Relaxed structures from a DFT study of an O vacancy near the interface of SiO2 on the polar faces of 4H-SiC

They can include metastable forms and reference structures, such as a clean host or a free molecule. Learned potentials proposed many of the starting structures, and made any amorphous part.

A periodic cell (C182H16O125Si240, charge +1, net moment 1 μB), relaxed in HSE06:
563
Lattice="10.6704 11.089 0 -11.524 11.089 0 -0.8096 0.6209 25.9901" pbc="T T T"
C 4.059 4.632 0.524
C 3.634 15.722 0.518
C 3.166 7.62 0.641
C 2.738 18.71 0.637
C 0.965 5.297 0.733
C -4.944 6.862 0.716
C 6.154 6.861 0.714
C -2.827 9.031 0.71
C 8.271 9.032 0.707
C -3.56 12.132 0.746
C 7.536 12.132 0.748
C -6.591 12.723 0.66
C 4.511 12.721 0.655
C 0.543 16.387 0.736
C 1.887 2.379 0.773
C -1.085 3.05 0.803
C -1.918 6.065 0.821
C 0.18 8.287 0.816
C -5.793 9.815 0.79
C 5.305 9.814 0.79
C -8.781 10.558 0.768
C 2.319 10.558 0.77
C -0.673 11.201 0.779
C 10.423 11.203 0.775
C 1.462 13.467 0.772
C -1.509 14.14 0.803
C -4.492 14.977 0.791
C 6.605 14.977 0.794
C -2.342 17.154 0.817
C -0.247 19.377 0.814
Si 2.747 5.849 1.184
Si -7.899 13.985 1.249
Si 3.203 13.983 1.244
Si 2.324 16.938 1.185
Si -6.224 8.084 1.343
Si 4.873 8.084 1.343
Si -4.065 10.324 1.285
Si 7.032 10.325 1.285
Si -5.788 16.216 1.308
Si 5.31 16.217 1.309
Si 0.605 3.577 1.399
Si -2.362 4.317 1.407
Si -0.229 6.582 1.448
Si -3.246 7.321 1.361
Si 1.892 8.816 1.355
Si -1.118 9.498 1.387
Si -7.065 11.041 1.371
Si 4.035 11.041 1.371
Si -10.066 11.749 1.392
Si 1.034 11.748 1.392
Si -4.928 13.263 1.363
Si 6.171 13.262 1.366
Si 0.182 14.665 1.399
Si -2.788 15.407 1.404
Si -0.654 17.672 1.447
Si -3.672 18.411 1.357
Si 1.465 19.906 1.354
Si -1.545 20.589 1.385
Si -1.892 12.451 1.512
Si 9.204 12.453 1.513
C 2.746 5.839 3.132
C 2.322 16.929 3.133
C -3.225 7.316 3.242
C -6.223 8.069 3.224
C 4.875 8.07 3.224
C 1.902 8.802 3.239
C -4.066 10.309 3.2
C 7.032 10.309 3.2
C -7.065 11.033 3.248
C 4.034 11.034 3.248
C -4.932 13.237 3.245
C 6.166 13.237 3.249
C -7.906 13.983 3.172
C 3.194 13.984 3.17
C -5.798 16.198 3.204
C 5.299 16.197 3.206
C -3.65 18.407 3.238
C 1.476 19.891 3.239
C 0.616 3.605 3.274
C -2.364 4.353 3.276
C -0.225 6.568 3.298
C -1.101 9.518 3.266
C -10.058 11.753 3.269
C 1.041 11.754 3.269
C -1.923 12.474 3.343
C 9.174 12.474 3.345
C 0.192 14.695 3.273
C -2.79 15.443 3.272
C -0.65 17.658 3.297
C -1.527 20.608 3.265
Si 2.338 4.122 3.828
Si 4.444 6.338 3.827
Si -4.509 8.568 3.841
Si 6.589 8.569 3.84
Si -6.217 14.472 3.848
Si 1.915 15.211 3.828
Si 4.019 17.427 3.83
Si 0.208 1.891 3.93
Si -0.655 4.84 3.901
Si -3.662 5.591 3.863
Si 1.493 7.069 3.856
Si -1.519 7.801 3.894
Si -7.494 9.304 3.871
Si 3.603 9.305 3.869
Si 0.615 10.023 3.885
Si -2.374 10.747 3.905
Si 8.723 10.747 3.907
Si -5.356 11.514 3.866
Si 5.742 11.515 3.869
Si -8.342 12.264 3.863
Si 2.757 12.265 3.862
Si -0.217 12.981 3.928
Si -3.228 13.719 3.896
Si 7.869 13.718 3.901
Si 4.881 14.473 3.852
Si -1.08 15.93 3.898
Si -4.088 16.682 3.858
Si 1.069 18.158 3.857
Si -1.945 18.891 3.893
Si 0.189 21.112 3.886
C 2.338 4.12 5.737
C 4.448 6.34 5.728
C 1.489 7.07 5.749
C -4.511 8.561 5.739
C 6.586 8.563 5.738
C -6.216 14.465 5.745
C 1.916 15.211 5.737
C -4.085 16.682 5.747
C 4.024 17.428 5.732
C 0.197 1.892 5.803
C -0.658 4.844 5.777
C -3.658 5.591 5.753
C -1.517 7.803 5.774
C -7.494 9.299 5.763
C 3.603 9.302 5.761
C 0.617 10.027 5.777
C -2.377 10.75 5.782
C 8.721 10.75 5.786
C -5.359 11.5 5.756
C 5.74 11.502 5.76
C -8.345 12.256 5.763
C 2.755 12.259 5.763
C -0.228 12.982 5.799
C -3.23 13.717 5.773
C 7.867 13.715 5.78
C 4.884 14.465 5.75
C -1.082 15.935 5.773
C 1.065 18.158 5.75
C -1.942 18.893 5.773
C 0.191 21.114 5.779
Si 0.636 3.623 6.385
Si -2.372 4.355 6.38
Si 2.758 5.839 6.38
Si -0.22 6.574 6.373
Si -3.236 7.323 6.365
Si -6.216 8.062 6.373
Si 4.88 8.064 6.368
Si 1.903 8.795 6.388
Si -1.09 9.527 6.4
Si -4.086 10.272 6.396
Si 7.012 10.274 6.399
Si -7.064 11.021 6.391
Si 4.034 11.023 6.392
Si -10.047 11.752 6.408
Si 1.053 11.753 6.405
Si -1.948 12.479 6.385
Si 9.149 12.479 6.394
Si -4.942 13.221 6.375
Si 6.156 13.221 6.384
Si -7.916 13.976 6.386
Si 3.184 13.977 6.39
Si 0.213 14.714 6.381
Si -2.798 15.446 6.37
Si -5.799 16.196 6.355
Si 5.3 16.195 6.365
Si 2.334 16.929 6.384
Si -0.644 17.664 6.371
Si -3.662 18.414 6.361
Si 1.478 19.883 6.392
Si -1.516 20.616 6.404
C -0.217 6.577 8.248
C -3.239 7.328 8.24
C -2.794 15.442 8.245
C -5.802 16.197 8.235
C 5.297 16.196 8.247
C -0.639 17.668 8.246
C -3.665 18.42 8.235
C 0.639 3.621 8.262
C -2.368 4.35 8.26
C 2.752 5.837 8.275
C -6.214 8.06 8.267
C 4.881 8.063 8.261
C 1.901 8.795 8.276
C -1.089 9.531 8.283
C -4.086 10.275 8.286
C 7.012 10.277 8.291
C -7.067 11.015 8.286
C 4.031 11.019 8.288
C -10.051 11.753 8.299
C 1.05 11.756 8.293
C -1.949 12.475 8.255
C 9.146 12.473 8.268
C -4.946 13.21 8.255
C 6.152 13.21 8.267
C -7.917 13.968 8.283
C 3.185 13.971 8.288
C 0.217 14.713 8.257
C 2.331 16.927 8.281
C 1.477 19.882 8.283
C -1.516 20.621 8.288
Si -1.939 6.108 8.828
Si -1.484 14.189 8.843
Si -4.535 14.942 8.822
Si 6.562 14.941 8.842
Si -2.363 17.2 8.816
Si -1.06 3.096 8.862
Si 1.046 5.339 8.907
Si -4.936 6.827 8.889
Si -7.912 7.562 8.917
Si 3.182 7.562 8.905
Si 0.194 8.296 8.899
Si -2.804 9.041 8.902
Si -5.792 9.78 8.919
Si 5.306 9.783 8.918
Si -8.769 10.518 8.918
Si 2.329 10.518 8.914
Si -0.666 11.261 8.906
Si -3.652 12.001 8.909
Si 7.444 12.002 8.926
Si -6.645 12.735 8.932
Si 4.453 12.738 8.943
Si -9.62 13.484 8.925
Si 1.482 13.486 8.924
Si -7.495 15.692 8.905
Si 3.605 15.693 8.919
Si 0.625 16.431 8.908
Si -5.364 17.917 8.875
Si -0.232 19.387 8.905
Si -3.23 20.133 8.905
Si -1.096 22.349 8.919
C -1.048 3.077 10.728
C -1.94 6.111 10.676
C -1.471 14.175 10.703
C -4.543 14.931 10.669
C 6.552 14.929 10.693
C -2.363 17.203 10.662
C 1.041 5.333 10.814
C -4.935 6.825 10.785
C -7.908 7.564 10.822
C 3.182 7.561 10.806
C 0.189 8.288 10.79
C -2.805 9.039 10.796
C -5.791 9.78 10.823
C 5.307 9.784 10.822
C -8.774 10.52 10.807
C 2.324 10.518 10.803
C -11.772 11.264 10.816
C -0.67 11.268 10.797
C -3.647 12.005 10.817
C 7.446 12.005 10.841
C -9.624 13.491 10.831
C 1.479 13.493 10.831
C -7.493 15.691 10.808
C 3.608 15.694 10.825
C 0.624 16.425 10.816
C -5.365 17.916 10.766
C -0.238 19.38 10.798
C -3.232 20.13 10.802
C -6.648 12.734 10.857
C 4.449 12.736 10.873
Si -2.369 4.344 11.099
Si -2.793 15.436 11.074
Si -5.33 5.088 11.39
Si 2.752 5.834 11.429
Si -0.264 6.554 11.393
Si -3.219 7.293 11.386
Si 4.888 8.058 11.433
Si -9.204 8.796 11.421
Si 1.891 8.793 11.413
Si -1.088 9.536 11.392
Si -4.08 10.274 11.434
Si 7.017 10.274 11.449
Si -10.057 11.758 11.415
Si 1.042 11.759 11.405
Si -1.94 12.507 11.445
Si -4.921 13.248 11.429
Si -5.758 16.176 11.359
Si -0.687 17.642 11.387
Si -3.647 18.379 11.366
Si -1.517 20.624 11.413
Si -1.519 1.408 11.481
Si 0.601 3.615 11.466
Si -6.199 8.057 11.46
Si -7.078 10.995 11.472
Si 4.017 10.995 11.477
Si 6.173 13.249 11.461
Si -7.93 13.983 11.482
Si 3.17 13.988 11.502
Si 0.175 14.705 11.452
Si 2.335 16.928 11.451
C -2.361 4.321 12.823
C -2.788 15.417 12.797
C -5.716 16.164 13.237
C -5.284 5.077 13.271
C 2.769 5.847 13.326
C -0.291 6.524 13.294
C -3.2 7.261 13.28
C -9.222 8.793 13.298
C 1.872 8.787 13.292
C -1.085 9.55 13.262
C -4.08 10.275 13.326
C 7.01 10.262 13.348
C -10.055 11.761 13.277
C 1.044 11.76 13.264
C -0.714 17.606 13.285
C -3.633 18.344 13.254
C -1.515 20.628 13.297
C 0.565 3.623 13.436
C -6.18 8.054 13.4
C 4.895 8.052 13.36
C -7.079 10.978 13.396
C 4.013 10.977 13.401
C -1.947 12.533 13.423
C -4.906 13.263 13.356
C 6.185 13.261 13.399
C -7.949 14.001 13.437
C 0.134 14.709 13.41
C 2.353 16.945 13.356
C -1.528 1.42 13.487
C 3.149 14.01 13.469
Si -3.463 5.429 13.791
Si 4.53 6.299 13.848
Si -1.505 7.806 13.84
Si -1.335 15.871 13.827
Si -3.895 16.516 13.759
Si -1.937 18.873 13.831
Si -2.749 2.872 13.894
Si -0.911 4.788 13.85
Si -6.546 6.299 13.915
Si 1.416 7.06 13.882
Si 6.631 8.495 13.916
Si -10.481 10.039 13.898
Si 0.613 10.037 13.879
Si -2.371 10.766 13.927
Si -5.356 11.52 13.945
Si -3.174 13.96 13.851
Si -6.19 14.493 13.906
Si 0.989 18.155 13.888
Si 0.217 1.867 14.01
Si 2.263 4.192 14.043
Si -4.435 8.52 13.956
Si -7.54 9.216 14.025
Si 3.548 9.215 14.022
Si 8.712 10.722 14.003
Si 5.731 11.51 13.972
Si -8.364 12.232 13.956
Si 2.728 12.234 13.96
Si -0.21 12.955 13.983
Si 4.913 14.504 13.971
Si 1.814 15.287 14.045
C -2.387 4.411 15.138
C -2.815 15.484 15.107
H 1.282 7.107 15.334
H 0.822 18.228 15.336
O -6.31 6.182 15.546
O 4.743 6.193 15.477
O -1.556 7.931 15.471
O -10.423 10.221 15.545
O 0.671 10.202 15.526
O -6.067 14.711 15.542
O -2.026 18.919 15.468
O 6.898 8.442 15.553
O -4.104 8.555 15.588
O -7.757 8.965 15.65
O 8.676 10.343 15.641
O -2.36 10.5 15.56
O 5.613 11.514 15.593
O -5.463 11.576 15.564
O -8.559 12.124 15.593
O 2.519 12.115 15.592
O -0.014 12.735 15.647
O 5.065 14.735 15.605
O 0.431 1.666 15.671
O 2.134 4.489 15.683
O 3.343 8.965 15.652
O 1.56 15.599 15.664
Si -2.606 8.987 16.122
Si -3.14 19.895 16.127
H -2.406 4.461 16.222
Si -9.985 11.647 16.218
Si 1.095 11.625 16.207
H -2.844 15.518 16.191
Si -6.325 16.043 16.394
Si 4.755 16.033 16.522
H -0.659 1.764 17.147
Si 2.495 5.191 17.108
O 2.461 6.806 17.106
Si -8 8.285 17.112
Si 3.106 8.296 17.121
Si -5.205 11.869 17.108
Si 5.791 11.867 17.14
H -1.026 12.895 17.088
Si 1.97 16.275 17.087
O 2.007 17.891 17.092
O -3.87 12.772 17.235
O 7.035 12.878 17.278
O -5.075 16.443 17.349
O 3.445 15.716 17.416
O -7.506 15.819 17.467
O -4.822 5.316 17.647
O -2.342 8.925 17.692
O -3.027 19.51 17.686
O -6.548 8.215 17.803
O 4.586 8.212 17.789
O -5.009 10.432 17.826
O -9.875 11.545 17.824
O 1.187 11.504 17.81
O 4.47 12.571 17.767
O -6.397 12.764 17.76
O 6.078 10.456 17.907
O -1.088 1.527 17.979
O -1.337 12.817 18.003
O -8.961 9.163 18.076
O 2.168 9.172 18.116
O 1.627 4.621 18.343
O 1.06 15.751 18.33
O -2.381 3.795 18.436
Si -2.832 13.192 18.382
Si 8.171 13.264 18.358
Si -5.502 9.109 18.629
O -2.938 14.836 18.569
Si 5.454 9.204 18.708
O -2.113 6.478 18.75
Si -2.706 7.979 18.947
Si -9.572 10.386 18.937
Si -5.238 16.305 18.946
O -4.318 8.092 19.047
Si 1.445 10.364 18.953
Si 4.113 13.369 19.133
Si -3.43 18.951 19.121
Si -5.185 5.076 19.248
Si -6.666 13.52 19.166
O 2.551 13.758 19.203
Si -2.215 16.144 19.162
O -8.208 13.941 19.322
O -3.605 17.194 19.259
O 6.615 8.328 19.431
O 5.055 14.622 19.393
O -5.623 14.794 19.387
Si -2.361 5.04 19.474
O 0.028 9.976 19.615
Si 1.47 14.854 19.634
Si 2.058 3.789 19.677
H -6.208 5.988 19.747
H -6.075 17.224 19.695
O -0.296 21.076 19.662
O -3.283 12.495 19.762
O 7.7 12.605 19.761
O 4.569 9.692 19.924
O -6.204 9.678 19.954
O -3.831 5.208 20.129
O -8.517 10.849 20.101
O 0.744 2.977 20.168
O 2.349 10.829 20.24
O 0.12 14.136 20.179
O -2.31 19.388 20.16
O -2.077 8.595 20.285
O -6.374 12.398 20.28
O 4.443 12.365 20.342
O -1.257 4.694 20.595
Si -6.967 10.922 20.622
Si 3.908 10.903 20.723
O -1.728 15.92 20.671
Si -1.423 20.656 20.737
Si -1.005 9.667 20.819
O 2.519 4.75 20.915
O 2.027 15.769 20.875
O 9.085 10.769 21.102
Si -0.389 3.48 21.236
Si 8.259 12.175 21.209
O -1.818 10.969 21.333
Si -2.816 12.236 21.29
Si -0.89 14.665 21.333
O -1.353 2.25 21.641
O -1.951 13.541 21.728
O 1.028 6.68 21.783
O 0.614 17.773 21.762
O -0.227 9.001 22.067
O -0.702 20.067 22.054
Si 1.666 5.252 22.204
O 4.495 10.74 22.222
O -6.572 10.794 22.184
O 6.956 12.013 22.183
O -4.143 12.058 22.21
Si 1.258 16.345 22.188
O 0.471 4.154 22.455
O 0.031 15.293 22.512
Si 0.183 7.626 22.783
Si -0.24 18.705 22.774
Si -5.451 11.573 23.072
Si 5.641 11.556 23.056
O -1.142 6.787 23.228
O -1.558 17.856 23.221
O 2.128 16.618 23.514
O 2.513 5.52 23.553
O 4.838 12.701 23.837
O -6.263 12.7 23.864
O 0.712 19.01 24.045
O -2.271 4.454 24.123
O 1.133 7.916 24.063
O -2.687 15.539 24.121
O -7.435 14.794 24.235
O 3.664 14.79 24.234
O -1.346 2.034 24.326
O -6.011 5.99 24.334
O -7.167 8.175 24.286
O 3.928 8.177 24.287
O -4.427 8.253 24.303
O -8.723 10.108 24.345
O 2.374 10.105 24.347
O -4.929 10.652 24.274
O 6.166 10.654 24.273
O -11.097 11.258 24.346
O -1.761 13.12 24.334
O -6.451 17.081 24.328
O -4.856 19.34 24.3
O -2.815 21.472 24.348
O -2.386 10.381 24.357
O 0.005 11.257 24.351
O 2.229 12.65 24.37
O -8.877 12.655 24.374
Si -1.521 5.871 24.498
Si -1.936 16.955 24.503
Si -7.851 16.268 24.636
Si 3.261 16.268 24.629
Si -5.779 7.514 24.842
Si 5.312 7.514 24.841
Si -8.66 8.557 24.78
Si 2.433 8.554 24.784
Si -3.785 9.679 24.847
Si 7.31 9.681 24.843
Si -7.44 13.301 24.769
Si 3.668 13.294 24.76
Si -9.596 11.319 24.918
Si 1.506 11.317 24.92
Si -1.461 11.629 24.91
Si 9.631 11.635 24.904
Si -2.301 3.119 25.072
Si -2.721 14.204 25.075
O -0.111 5.665 25.312
O -0.525 16.758 25.313
O -2.56 6.753 25.377
O -4.064 13.22 25.361
O 7.027 13.223 25.364
O -2.979 17.84 25.373
H 0.995 3.01 25.669
H -0.649 8.862 25.712
H -6.632 10.446 25.688
H 4.467 10.445 25.688
H 0.57 14.096 25.668
H -5.271 15.587 25.687
H 5.828 15.586 25.69
H -1.076 19.953 25.71
